Relaxed crystal structures

MgBe7O8 (P3m1), relaxed in r2SCAN:
{"group": "P3m1", "cell": {"a": 5.549, "c": 4.449}, "sites": [["Mg", "1a", 0, 0, 0], ["Be", "1b", "1/3", "2/3", 0.4947], ["Be", "3d", 0.5031, 0.4969, -0.0049], ["Be", "3d", 0.8285, 0.1715, 0.506], ["O", "1a", 0, 0, 0.4308], ["O", "1b", "1/3", "2/3", 0.8727], ["O", "3d", 0.4996, 0.5004, 0.3716], ["O", "3d", 0.817, 0.183, 0.8687]]}

MgBe7O8 (P3m1), relaxed in r2SCAN:
{"group": "P3m1", "cell": {"a": 2.75, "c": 17.847}, "sites": [["Mg", "1a", 0, 0, 0.064], ["O", "1b", "1/3", "2/3", 0.0135], ["O", "1c", "2/3", "1/3", 0.1593], ["Be", "1b", "1/3", "2/3", 0.1931], ["O", "1b", "1/3", "2/3", 0.2831], ["Be", "1c", "2/3", "1/3", 0.3147], ["O", "1c", "2/3", "1/3", 0.4048], ["Be", "1b", "1/3", "2/3", 0.4366], ["O", "1b", "1/3", "2/3", 0.5267], ["Be", "1c", "2/3", "1/3", 0.5584], ["O", "1c", "2/3", "1/3", 0.6486], ["Be", "1b", "1/3", "2/3", 0.6803], ["O", "1b", "1/3", "2/3", 0.7704], ["Be", "1c", "2/3", "1/3", 0.8022], ["O", "1c", "2/3", "1/3", 0.8923], ["Be", "1b", "1/3", "2/3", 0.9239]]}
